Relaxed structures from a DFT study of interstitial H in amorphous In2O3

They can include metastable forms and reference structures, such as a clean host or a free molecule. Learned potentials proposed many of the starting structures, and made any amorphous part.

A periodic cell (HIn72O108, charge +1), relaxed in HSE06:
181
Lattice="13.4625 0 0 0 13.4625 0 0 0 13.4625" pbc="T T T"
In 5.492 3.226 0.012
In 0.665 2.971 0.173
O 4.158 8.362 0.233
O 11.586 6.823 0.315
O 7.376 7.032 0.32
O 12.464 9.499 0.314
In 6.903 13.362 0.445
O 12.539 4.314 0.517
O 3.226 11.375 0.471
O 10.83 1.599 0.634
O 1.096 7.027 0.623
In 12.493 0.168 0.801
O 9.667 4.394 0.786
In 5.403 6.627 0.9
In 4.969 10.348 0.949
In 8.456 10.661 0.879
O 5.423 1.334 0.979
O 8.154 1.548 1.022
O 0.339 12.002 1.075
O 6.701 4.189 1.43
In 10.85 8.379 1.35
O 2.296 3.527 1.492
O 2.978 0.442 1.634
In 8.248 5.765 1.691
In 12.942 6.066 1.734
O 3.426 6.225 1.672
In 2.617 8.197 1.789
O 13.347 1.939 1.905
O 5.748 12.091 1.862
In 11.382 3.126 1.959
O 8.361 12.393 1.96
In 9.761 0.403 2.08
O 1.541 9.939 2.234
In 2.186 11.966 2.243
In 12.939 10.229 2.265
In 7.88 2.875 2.645
O 10.503 10.092 2.575
O 9.656 7.142 2.733
O 4.523 9.207 2.725
In 4.803 0.417 2.818
In 1.86 1.825 2.827
O 6.28 6.454 2.83
O 12.635 8.02 2.81
O 7.593 9.75 2.81
O 11.511 12.998 2.825
In 2.674 4.883 3.077
O 9.809 2.16 3.272
O 11.758 4.695 3.27
O 0.73 5.644 3.361
O 8.365 4.806 3.626
H 1.73 9.142 3.582
O 1.29 13.41 3.594
In 6.18 8.306 3.676
In 7.031 11.667 3.684
O 3.549 11.781 3.841
In 9.227 8.856 3.93
O 6.325 2.849 3.966
O 2.125 8.312 3.962
O 6.368 0.112 4.075
O 3.576 1.368 4.302
O 1.823 3.347 4.337
In 10.164 5.538 4.336
O 12.9 11.096 4.251
In 6.269 4.892 4.377
In 10.757 11.448 4.35
O 4.158 5.059 4.514
In 12.938 13.461 4.475
O 12.478 2.043 4.627
In 13.316 3.995 4.632
In 0.183 7.41 4.566
In 3.851 9.851 4.717
O 8.798 12.011 4.77
O 7.733 7.958 5.056
In 2.78 13.104 5.231
O 5.87 10.559 5.289
O 4.866 8.009 5.403
O 10.365 9.645 5.44
In 6.588 1.532 5.545
In 10.65 1.897 5.582
O 11.395 6.619 5.588
O 11.279 13.083 5.757
In 3.215 2.968 5.922
O 10.274 4 5.903
O 1.42 6.401 5.906
O 8.658 1.54 6.111
In 3.521 6.457 6.053
O 13.234 8.68 6.222
O 2.425 10.203 6.187
In 0.353 10.688 6.181
O 0.94 12.724 6.209
O 6.811 4.451 6.409
O 13.18 4.14 6.639
In 6.736 8.882 6.619
In 8.651 12.806 6.664
O 5.021 2.224 6.769
In 11.209 8.385 6.824
O 1.871 1.808 7.045
O 3.886 12.821 7.026
O 6.675 13.399 7.021
In 8.611 3.844 7.176
O 3.702 4.655 7.16
In 5.719 11.552 7.341
In 11.538 5.13 7.396
O 7.701 10.668 7.491
O 11.556 1.674 7.637
In 0.797 7.202 7.719
O 3.132 7.443 7.87
In 11.781 13.011 7.931
In 0.098 2.516 7.958
O 5.04 9.681 8.013
O 12.709 11.074 7.971
In 5.434 4.01 8.058
O 9.591 5.496 8.088
In 2.963 9.577 8.089
In 2 13.323 8.065
O 12.202 6.975 8.227
O 7.056 7.69 8.242
In 5.123 0.724 8.34
O 9.823 12.382 8.257
O 10.164 8.734 8.617
O 8.899 2.653 8.831
O 0.13 0.271 8.856
O 1.205 5.579 8.992
O 1.204 8.849 8.958
In 9.155 10.505 9.069
O 2.275 11.393 9.144
O 12.172 3.907 9.16
O 5.721 2.343 9.403
O 6.943 4.787 9.374
In 8.324 6.465 9.35
O 5.61 12.336 9.422
O 3.343 0.747 9.512
In 3.019 6.21 9.595
In 10.741 2.501 9.715
In 5.943 8.677 9.707
In 0.25 10.473 9.744
O 1.029 2.621 9.991
O 4.1 4.467 10.032
In 11.34 7.588 10.029
In 7.491 2.7 10.317
O 11.364 0.719 10.539
In 3.09 2.636 10.503
In 0.222 4.613 10.479
O 4.524 7.339 10.474
O 7.62 9.77 10.515
In 3.801 12.151 10.454
O 10.171 11.218 10.771
In 13.452 0.482 10.889
O 7.015 7.089 10.939
O 12.417 9.086 10.978
O 4.644 10.159 10.975
In 5.791 5.391 11.098
O 9.694 6.901 11.108
O 12.561 6.219 11.304
O 13.278 11.781 11.337
O 8.608 1.348 11.509
O 10.331 3.665 11.518
In 6.551 11.264 11.52
O 2.126 6.894 11.566
In 9.841 13.11 11.607
In 3.406 8.621 11.753
O 2.41 12.952 11.794
O 6.941 3.72 12.033
O 1.565 9.537 11.999
O 1.488 4.168 12.152
In 8.171 8.213 12.208
In 11.501 10.61 12.255
O 5.393 12.795 12.341
O 3.915 2.29 12.354
In 0.175 7.908 12.356
In 10.976 5.322 12.53
O 8.127 12.196 12.646
O 0.217 1.14 12.777
In 1.389 11.413 12.793
O 4.678 5.247 12.927
In 9.191 2.705 13.003
In 3.765 0.365 13.169
In 2.55 5.599 13.187
O 11.028 12.426 13.246
O 9.608 9.29 13.304
O 6.711 9.952 13.302

A periodic cell (HIn72O108, charge +1), relaxed in r2SCAN:
181
Lattice="13.4625 0 0 0 13.4625 0 0 0 13.4625" pbc="T T T"
In 5.422 3.227 0.117
O 4.102 8.277 0.055
O 11.774 6.844 0.201
O 7.308 6.984 0.179
In 0.744 2.935 0.272
O 12.473 9.523 0.309
In 6.836 13.36 0.471
O 2.906 10.756 0.65
O 9.618 4.51 0.658
O 1.123 7.213 0.683
In 4.932 10.294 0.733
In 12.472 0.125 0.827
O 10.896 1.687 0.793
O 12.56 4.214 0.767
In 5.37 6.68 0.855
In 8.419 10.648 0.857
O 5.327 1.29 1.023
O 8.114 1.555 1.052
In 10.831 8.35 1.221
O 0.268 11.9 1.171
O 2.513 3.22 1.525
O 6.672 4.171 1.47
O 2.908 0.191 1.627
In 8.214 5.773 1.598
O 3.45 6.223 1.638
In 12.975 6.085 1.779
O 5.753 11.972 1.783
O 0.038 1.776 1.935
In 2.652 8.294 1.864
O 8.382 12.384 1.962
In 9.716 0.462 2.066
In 11.693 2.892 2.423
In 12.84 10.203 2.384
In 2.085 11.772 2.356
O 9.637 7.134 2.476
O 4.608 9.186 2.576
In 7.844 2.869 2.702
O 10.617 10.06 2.651
In 4.717 0.176 2.837
O 6.314 6.483 2.785
O 12.566 7.982 2.821
O 1.387 9.777 2.8
O 7.766 9.757 2.775
O 11.502 13.103 2.84
In 1.927 1.681 2.948
In 2.807 4.738 2.936
O 0.948 5.658 3.174
O 9.787 2.172 3.379
O 11.882 4.778 3.43
O 8.358 4.807 3.579
In 6.321 8.381 3.571
In 7.05 11.629 3.661
O 1.289 13.277 3.718
O 3.653 11.76 3.784
O 6.434 0.143 3.959
O 6.298 2.926 4.036
In 9.488 8.657 3.972
O 2.641 7.9 4.083
In 10.646 11.695 4.224
In 10.139 5.449 4.332
In 0.556 7.731 4.3
O 3.595 1.226 4.381
O 1.87 3.335 4.365
In 6.325 4.991 4.398
O 12.757 11.191 4.425
O 12.479 2.146 4.471
O 4.19 4.909 4.497
In 12.953 0.021 4.645
In 3.822 9.741 4.62
In 0.097 4.381 4.799
O 8.74 12.103 4.818
O 7.827 8.04 5.011
O 10.566 7.197 5.218
H 11.511 9.766 5.182
O 5.864 10.584 5.19
O 5.061 7.984 5.323
In 2.769 12.877 5.314
In 6.548 1.519 5.503
O 10.589 9.884 5.5
In 10.722 1.991 5.624
In 3.434 6.555 5.611
O 1.002 6.203 5.693
O 11.146 13.261 5.814
In 3.293 2.954 5.891
O 10.338 4.087 5.994
O 13.068 8.686 6.012
O 8.636 1.719 6.134
O 2.445 10.407 6.092
O 6.881 4.604 6.445
In 0.298 10.673 6.411
O 0.887 12.757 6.353
In 6.703 8.846 6.55
In 8.759 13.014 6.667
O 5.08 2.313 6.838
O 13.139 4.026 6.752
In 11.047 8.265 6.879
O 6.712 13.454 7.023
O 2.006 1.823 7.106
O 3.956 12.838 7.075
In 8.618 3.789 7.225
O 3.741 4.882 7.157
In 5.785 11.571 7.235
O 2.808 7.558 7.288
O 7.706 10.604 7.422
In 0.633 7.246 7.489
O 11.566 1.763 7.713
In 11.549 4.894 7.707
O 5.016 9.757 7.87
In 5.503 4.119 8.026
In 2.952 9.562 8.042
In 0.279 2.549 8.115
O 12.074 6.898 8.148
O 12.618 11.237 8.145
In 2.042 13.324 8.131
O 9.606 5.409 8.25
O 6.856 7.614 8.19
In 11.723 13.138 8.177
In 5.172 0.708 8.385
O 0.928 9.119 8.41
O 9.723 12.475 8.353
O 10.035 8.697 8.611
O 8.911 2.543 8.875
O 1.169 5.805 8.892
In 3.16 6.16 8.905
O 0.231 0.473 8.981
In 9.09 10.53 9.034
O 2.271 11.385 9.189
In 8.203 6.535 9.286
O 12.332 3.814 9.378
O 7.039 4.727 9.421
O 5.601 2.389 9.514
O 5.685 12.321 9.49
O 3.405 0.661 9.603
In 5.792 8.778 9.622
O 3.835 7.989 9.7
In 10.777 2.455 9.798
In 0.229 10.403 9.841
O 1.438 2.996 9.887
O 4.234 4.685 9.939
In 11.194 7.512 10.048
O 11.373 0.545 10.418
In 3.416 2.686 10.365
In 7.497 2.664 10.354
O 7.544 9.773 10.424
In 0.464 4.806 10.523
In 3.779 12.127 10.535
O 10.077 11.184 10.773
O 6.538 7.208 10.916
In 0.008 0.321 10.999
O 9.375 7.068 10.974
O 12.292 9.027 10.956
O 4.634 10.198 11.091
In 5.877 5.277 11.185
O 12.437 6.164 11.236
In 6.535 11.342 11.413
O 13.159 11.732 11.425
O 1.943 6.903 11.538
O 8.639 1.354 11.562
O 10.427 3.558 11.577
In 3.24 8.608 11.601
In 9.792 13.082 11.586
O 1.402 9.586 11.676
O 2.311 12.87 11.916
O 6.925 3.635 12.1
In 7.971 8.288 12.119
O 3.918 2.352 12.331
In 11.379 10.558 12.27
O 1.368 4.308 12.368
In 0.057 7.877 12.385
O 5.213 12.689 12.435
O 8.045 12.23 12.628
In 11.192 5.087 12.718
O 0.147 1.168 12.796
O 4.649 5.221 12.913
In 1.275 11.284 12.857
In 9.231 2.709 13.091
In 3.666 0.478 13.173
In 2.549 5.783 13.171
O 9.596 9.315 13.23
O 6.743 9.904 13.2
O 10.95 12.438 13.271

A periodic cell (HIn72O108, charge +1), relaxed in HSE06:
181
Lattice="13.4625 0 0 0 13.4625 0 0 0 13.4625" pbc="T T T"
In 5.427 3.233 0.082
O 4.061 8.31 0.102
O 11.771 6.847 0.244
O 7.283 7.023 0.19
In 0.692 2.938 0.278
O 12.434 9.518 0.321
In 6.844 13.374 0.452
O 9.578 4.524 0.608
O 3.023 11.042 0.561
O 1.106 7.175 0.714
In 12.468 0.115 0.826
O 10.909 1.672 0.839
O 12.539 4.222 0.828
In 5.354 6.678 0.846
In 4.919 10.293 0.792
In 8.364 10.654 0.845
O 5.354 1.307 1.006
O 8.136 1.561 1.027
O 0.281 11.906 1.141
In 10.797 8.377 1.193
O 6.66 4.19 1.444
O 2.44 3.275 1.536
O 2.935 0.267 1.632
In 8.211 5.798 1.577
O 3.446 6.202 1.641
In 12.966 6.099 1.819
O 5.761 12.001 1.777
O 0.026 1.769 1.94
In 2.64 8.218 1.916
O 8.386 12.391 1.942
In 9.704 0.466 2.103
In 2.112 11.825 2.315
O 9.619 7.171 2.439
In 12.889 10.16 2.366
In 11.7 2.873 2.476
In 7.86 2.903 2.645
O 4.585 9.189 2.612
O 1.468 9.818 2.65
O 10.639 10.026 2.674
In 4.739 0.212 2.82
O 6.3 6.493 2.782
O 7.722 9.779 2.755
O 11.489 13.088 2.838
In 1.924 1.714 2.93
O 12.622 7.994 2.872
In 2.778 4.753 2.96
O 0.928 5.661 3.224
O 9.763 2.186 3.364
O 11.875 4.763 3.481
O 8.364 4.837 3.552
In 6.316 8.384 3.568
In 7.055 11.636 3.662
O 1.289 13.309 3.685
O 3.626 11.779 3.796
O 6.413 0.126 3.983
O 6.351 2.909 4.012
In 9.501 8.636 3.965
O 2.596 7.908 4.118
In 10.673 11.664 4.218
O 3.593 1.267 4.346
O 1.864 3.344 4.388
In 6.322 4.961 4.363
In 10.131 5.399 4.383
In 0.533 7.675 4.381
O 12.793 11.159 4.382
O 12.442 2.124 4.481
O 4.194 4.953 4.479
In 12.955 0.023 4.595
In 3.813 9.77 4.626
In 0.092 4.375 4.839
O 8.767 12.086 4.8
O 7.822 8.11 5.001
O 10.542 7.169 5.229
H 11.534 9.726 5.152
O 5.853 10.608 5.209
O 5.055 8.02 5.32
In 2.78 12.959 5.278
In 6.592 1.52 5.495
O 10.623 9.852 5.48
In 3.47 6.579 5.622
In 10.731 1.941 5.693
O 0.961 6.179 5.759
O 11.212 13.217 5.799
In 3.278 2.951 5.908
O 10.321 4.042 6.022
O 13.095 8.689 6.083
O 2.413 10.322 6.11
O 8.656 1.654 6.17
In 0.308 10.706 6.334
O 0.924 12.765 6.304
O 6.885 4.556 6.415
In 6.702 8.891 6.541
In 8.707 12.92 6.676
O 5.081 2.297 6.794
O 13.092 3.983 6.766
In 11.068 8.246 6.875
O 3.929 12.842 7.047
O 6.69 13.44 7.006
O 1.993 1.827 7.109
O 3.76 4.863 7.145
In 8.611 3.792 7.242
O 2.824 7.518 7.313
In 5.739 11.572 7.253
O 7.694 10.655 7.433
In 0.638 7.226 7.554
O 11.571 1.716 7.731
In 11.53 4.883 7.732
O 4.995 9.746 7.883
In 5.505 4.082 8.002
In 2.938 9.534 8.043
In 0.271 2.532 8.13
O 12.712 11.229 8.115
In 2.03 13.309 8.11
O 9.586 5.434 8.217
O 12.067 6.877 8.165
O 6.919 7.688 8.187
In 11.744 13.099 8.152
O 9.763 12.421 8.309
In 5.159 0.71 8.352
O 10.111 8.751 8.603
O 1.007 8.988 8.601
O 8.932 2.605 8.913
O 1.183 5.763 8.925
In 3.164 6.124 8.909
O 0.235 0.458 8.981
In 9.085 10.516 9.044
O 2.275 11.382 9.169
In 8.187 6.526 9.283
O 12.309 3.797 9.377
O 7.007 4.743 9.383
O 5.635 2.37 9.467
O 5.65 12.323 9.452
O 3.403 0.676 9.557
In 5.791 8.768 9.621
In 10.783 2.427 9.826
O 3.89 7.898 9.76
In 0.256 10.396 9.843
O 1.406 2.974 9.911
O 4.209 4.63 9.928
In 11.204 7.537 10.057
O 11.37 0.521 10.412
In 3.383 2.657 10.375
In 7.488 2.66 10.356
O 7.521 9.786 10.432
In 0.424 4.783 10.531
In 3.773 12.142 10.502
O 10.072 11.178 10.776
O 9.367 7.114 10.933
O 6.559 7.187 10.9
In 13.457 0.32 10.995
O 12.307 9.029 10.984
In 5.829 5.281 11.146
O 4.609 10.204 11.058
O 12.423 6.169 11.256
In 6.497 11.334 11.425
O 13.184 11.729 11.403
O 8.691 1.382 11.544
O 10.547 3.517 11.629
O 1.933 6.929 11.591
In 3.239 8.609 11.61
In 9.785 13.068 11.581
O 1.416 9.598 11.744
O 2.314 12.923 11.863
O 6.856 3.654 12.04
In 7.959 8.289 12.109
O 3.904 2.342 12.333
In 11.4 10.575 12.259
O 1.306 4.32 12.386
In 0.07 7.881 12.41
O 5.25 12.771 12.365
O 8.027 12.237 12.608
O 0.113 1.174 12.789
In 11.213 5.094 12.757
In 1.316 11.336 12.834
O 4.627 5.243 12.899
In 9.336 2.668 13.104
In 3.682 0.453 13.166
In 2.522 5.763 13.181
O 9.553 9.334 13.229
O 6.695 9.923 13.198
O 10.976 12.447 13.231

A periodic cell (HIn72O108, charge +1), relaxed in r2SCAN:
181
Lattice="13.4625 0 0 0 13.4625 0 0 0 13.4625" pbc="T T T"
O 11.91 6.919 0.122
In 0.766 2.97 0.285
O 7.384 7.16 0.305
O 9.613 4.692 0.481
O 12.462 9.756 0.471
In 6.99 13.301 0.549
In 4.966 10.384 0.647
In 12.495 0.243 0.666
In 5.453 6.599 0.75
O 1.21 7.314 0.669
O 2.767 10.449 0.834
O 5.409 1.205 0.89
O 10.967 1.688 0.948
O 12.629 4.144 0.932
O 8.268 1.54 1.039
O 0.334 12.098 1.078
In 8.559 10.377 1.188
O 6.711 4.13 1.371
In 11.036 8.323 1.383
O 2.562 3.176 1.525
O 2.948 0.14 1.605
In 8.236 5.78 1.611
O 3.527 6.19 1.561
In 13.042 5.993 1.734
In 2.864 8.266 1.743
O 5.771 11.981 1.829
O 0.105 1.701 1.919
H 0.656 9.382 1.931
O 8.417 12.316 1.863
In 9.775 0.373 2.188
In 12.395 10.935 2.319
In 2.039 11.778 2.343
In 11.828 2.846 2.549
O 9.651 7.126 2.528
O 4.711 9.216 2.514
In 7.851 2.825 2.662
O 6.301 6.388 2.736
O 10.454 10.048 2.697
In 4.735 0.202 2.787
O 12.48 7.688 2.843
O 0.79 9.88 2.761
O 11.539 12.865 2.809
In 2.889 4.713 2.896
In 1.931 1.641 2.954
O 7.725 9.724 3.003
O 1.067 5.693 3.148
O 9.8 2.098 3.445
O 8.403 4.741 3.533
O 11.958 4.717 3.543
In 6.277 8.261 3.546
In 7.012 11.641 3.734
O 3.61 11.709 3.739
O 1.258 13.213 3.721
O 6.426 0.175 3.927
O 2.58 8.129 3.886
O 6.273 2.91 3.967
In 9.428 8.531 4.128
In 0.525 7.871 4.217
In 10.178 5.424 4.31
O 3.57 1.175 4.358
O 1.887 3.33 4.35
In 6.353 4.968 4.386
O 12.451 1.999 4.5
O 4.209 5.006 4.468
In 3.877 9.764 4.582
O 12.659 11.246 4.574
In 10.566 11.487 4.669
In 12.919 13.426 4.708
In 0.233 4.556 4.8
O 8.707 12.328 4.774
O 7.693 7.752 5.01
O 10.574 7.103 5.326
O 4.973 8.012 5.305
O 5.85 10.591 5.255
In 2.766 12.826 5.298
In 6.53 1.542 5.491
In 10.679 1.978 5.645
In 3.407 6.587 5.642
O 1.19 6.359 5.652
O 10.045 9.798 5.696
In 3.244 2.945 5.904
O 11.087 13.218 5.936
O 10.31 4.072 6.003
O 13.14 8.696 6.015
O 2.395 10.405 6.009
O 8.582 1.739 6.183
O 6.844 4.485 6.4
In 0.238 10.694 6.412
O 0.891 12.75 6.355
In 6.739 8.796 6.533
O 13.178 4.112 6.698
In 8.707 13.083 6.725
O 5.005 2.236 6.799
In 11.11 8.423 6.809
O 6.646 13.403 6.994
O 1.968 1.851 7.146
O 3.725 4.846 7.103
O 3.92 12.766 7.085
In 8.603 3.835 7.254
In 5.761 11.497 7.31
In 0.683 7.244 7.511
O 2.914 7.561 7.456
O 7.649 10.554 7.476
In 11.538 4.963 7.617
O 11.584 1.756 7.677
O 4.974 9.644 7.917
In 2.908 9.667 7.925
In 5.477 3.997 7.998
In 0.172 2.527 8.053
O 12.107 6.962 8.054
O 12.547 11.178 8.148
In 2.04 13.347 8.112
O 6.976 7.6 8.18
In 11.679 13.133 8.215
O 9.631 5.421 8.287
In 5.163 0.65 8.391
O 9.655 12.482 8.409
O 0.968 9.082 8.485
O 10.069 8.701 8.638
O 0.207 0.388 8.922
O 8.965 2.611 8.881
O 1.149 5.712 8.877
In 3.146 6.001 8.911
In 9.087 10.507 9.038
O 2.231 11.385 9.153
O 12.269 3.843 9.271
O 6.988 4.76 9.317
O 5.751 2.285 9.429
In 8.285 6.51 9.358
O 5.622 12.255 9.524
O 3.398 0.606 9.623
In 5.867 8.632 9.623
O 4.146 4.399 9.842
In 0.226 10.427 9.847
In 10.768 2.489 9.903
O 1.238 2.811 9.958
In 11.309 7.606 9.95
O 4.37 7.184 10.14
O 11.414 0.527 10.368
In 3.248 2.583 10.394
In 7.537 2.732 10.354
In 0.357 4.707 10.505
O 7.577 9.729 10.451
In 3.724 11.989 10.546
O 10.024 11.169 10.827
In 0.078 0.342 10.944
O 6.911 7.128 10.93
O 4.606 9.977 10.853
In 5.709 5.393 10.985
O 12.328 9.083 11.02
O 12.507 6.252 11.115
O 9.651 6.948 11.124
In 6.545 11.307 11.375
O 13.163 11.744 11.435
O 9.011 1.639 11.463
O 1.933 6.876 11.495
In 3.314 8.459 11.534
In 9.772 13.129 11.511
O 1.494 9.556 11.632
O 10.832 3.621 11.688
O 6.811 3.768 11.949
O 2.269 12.807 11.925
In 8.108 8.338 12.177
O 7.801 12.704 12.223
O 3.919 2.245 12.304
O 1.395 4.295 12.321
In 0.123 7.834 12.315
In 11.357 10.585 12.309
In 10.857 5.54 12.404
O 4.907 12.148 12.549
O 0.135 1.29 12.691
O 4.633 5.216 12.811
In 1.251 11.194 12.864
In 3.709 0.376 13.143
In 2.566 5.758 13.131
In 9.577 2.746 13.162
O 10.923 12.515 13.248
O 9.711 9.26 13.325
O 6.923 10.051 13.252
In 5.477 3.195 13.446
O 4.273 8.29 13.432

A periodic cell (HIn72O108, charge +1), relaxed in HSE06:
181
Lattice="13.4625 0 0 0 13.4625 0 0 0 13.4625" pbc="T T T"
O 11.911 6.917 0.117
In 0.747 2.973 0.287
O 7.358 7.14 0.286
O 9.587 4.72 0.431
O 12.406 9.775 0.477
In 7.016 13.304 0.56
In 12.508 0.247 0.673
O 1.205 7.307 0.662
In 4.971 10.39 0.672
In 5.441 6.589 0.752
O 5.433 1.198 0.881
O 2.771 10.452 0.856
O 8.295 1.548 1.037
O 10.99 1.7 0.974
O 12.655 4.147 1
O 0.342 12.097 1.049
In 8.551 10.365 1.213
O 6.72 4.122 1.361
In 11.035 8.326 1.377
O 2.529 3.197 1.543
O 3.515 6.181 1.547
O 2.97 0.141 1.603
In 8.239 5.796 1.6
In 13.064 6.013 1.728
In 2.866 8.266 1.72
O 5.788 11.99 1.841
O 8.447 12.322 1.837
O 0.119 1.696 1.912
H 0.664 9.428 1.946
In 9.787 0.383 2.192
In 12.367 10.948 2.297
In 2.025 11.794 2.342
O 9.624 7.172 2.488
O 4.714 9.211 2.514
In 7.878 2.841 2.642
In 11.859 2.835 2.583
O 6.307 6.387 2.735
O 10.444 10.051 2.706
In 4.742 0.199 2.783
O 12.49 7.686 2.839
O 0.745 9.939 2.766
O 11.553 12.87 2.769
In 1.937 1.651 2.948
In 2.874 4.729 2.905
O 7.696 9.731 3.008
O 1.059 5.698 3.165
O 9.79 2.091 3.448
O 8.42 4.758 3.513
O 11.961 4.689 3.597
In 6.255 8.254 3.554
O 1.254 13.232 3.713
O 2.543 8.176 3.828
In 6.992 11.627 3.76
O 3.576 11.7 3.752
O 6.384 0.141 3.973
O 6.325 2.89 3.966
In 9.407 8.511 4.119
In 0.522 7.883 4.221
O 3.558 1.178 4.336
In 10.184 5.372 4.349
O 1.893 3.343 4.37
In 6.351 4.94 4.364
O 4.22 5.045 4.442
O 12.426 1.958 4.502
In 3.848 9.761 4.575
O 12.639 11.257 4.579
In 10.555 11.461 4.682
In 12.916 13.409 4.699
In 0.251 4.583 4.823
O 8.697 12.29 4.786
O 7.663 7.793 5.018
O 10.538 7.081 5.309
O 4.937 8.022 5.299
O 5.825 10.587 5.273
In 2.767 12.852 5.288
In 6.544 1.532 5.499
In 10.674 1.945 5.662
O 1.213 6.387 5.658
In 3.424 6.57 5.671
O 10.053 9.76 5.673
In 3.223 2.916 5.922
O 11.083 13.199 5.918
O 10.305 4.035 6.028
O 13.14 8.698 6.023
O 2.376 10.356 6.024
O 8.584 1.704 6.213
O 0.913 12.745 6.34
O 6.85 4.454 6.384
In 0.242 10.701 6.391
In 6.72 8.82 6.539
O 13.174 4.135 6.708
In 8.681 13.046 6.728
O 4.994 2.221 6.771
In 11.108 8.392 6.785
O 6.634 13.387 7.003
O 1.944 1.839 7.144
O 3.741 4.822 7.099
O 3.902 12.769 7.082
In 8.602 3.843 7.263
In 5.737 11.496 7.319
In 0.691 7.24 7.524
O 2.931 7.534 7.475
O 7.631 10.571 7.492
In 11.524 4.956 7.632
O 11.622 1.729 7.653
In 2.904 9.645 7.924
O 4.963 9.647 7.931
In 0.163 2.528 8.047
In 5.489 3.966 7.985
O 12.109 6.953 8.046
O 12.609 11.203 8.144
In 2.03 13.34 8.119
O 9.61 5.472 8.233
O 7 7.651 8.193
In 11.688 13.127 8.194
In 5.153 0.645 8.389
O 9.681 12.45 8.372
O 0.996 9.044 8.532
O 10.133 8.758 8.623
O 0.215 0.395 8.95
O 9.018 2.691 8.915
O 1.166 5.731 8.898
In 3.161 5.969 8.912
In 9.08 10.505 9.043
O 2.241 11.379 9.15
O 5.866 2.267 9.336
O 12.254 3.842 9.268
O 6.972 4.78 9.304
In 8.266 6.505 9.352
O 5.599 12.257 9.536
O 3.401 0.637 9.609
In 5.859 8.63 9.633
O 4.153 4.353 9.832
In 0.245 10.419 9.843
O 1.23 2.863 9.93
In 11.315 7.631 9.936
In 10.786 2.499 9.95
O 4.374 7.158 10.146
O 11.388 0.526 10.351
In 3.195 2.582 10.424
In 7.564 2.739 10.354
In 0.342 4.723 10.499
O 7.562 9.741 10.467
In 3.725 11.974 10.538
O 4.589 9.956 10.844
O 10.006 11.185 10.834
O 6.914 7.126 10.927
In 0.006 0.312 10.954
In 5.699 5.392 10.975
O 12.335 9.086 11.024
O 12.503 6.268 11.101
O 9.656 6.955 11.089
In 6.542 11.313 11.393
O 13.186 11.726 11.426
O 9.045 1.67 11.478
O 1.942 6.878 11.516
In 3.317 8.447 11.542
In 9.758 13.138 11.521
O 10.893 3.635 11.721
O 1.498 9.545 11.661
O 6.777 3.761 11.913
O 2.312 12.786 11.932
In 8.084 8.345 12.187
O 7.777 12.744 12.204
O 3.932 2.223 12.301
O 1.371 4.299 12.328
In 0.131 7.827 12.305
In 11.353 10.595 12.296
In 10.84 5.575 12.379
O 4.913 12.12 12.56
O 0.13 1.289 12.678
O 4.634 5.212 12.808
In 1.281 11.199 12.859
In 3.74 0.356 13.144
In 2.567 5.744 13.127
In 9.636 2.757 13.18
O 10.957 12.543 13.202
O 9.682 9.261 13.329
O 6.918 10.062 13.269
In 5.496 3.188 13.432
O 4.269 8.286 13.437
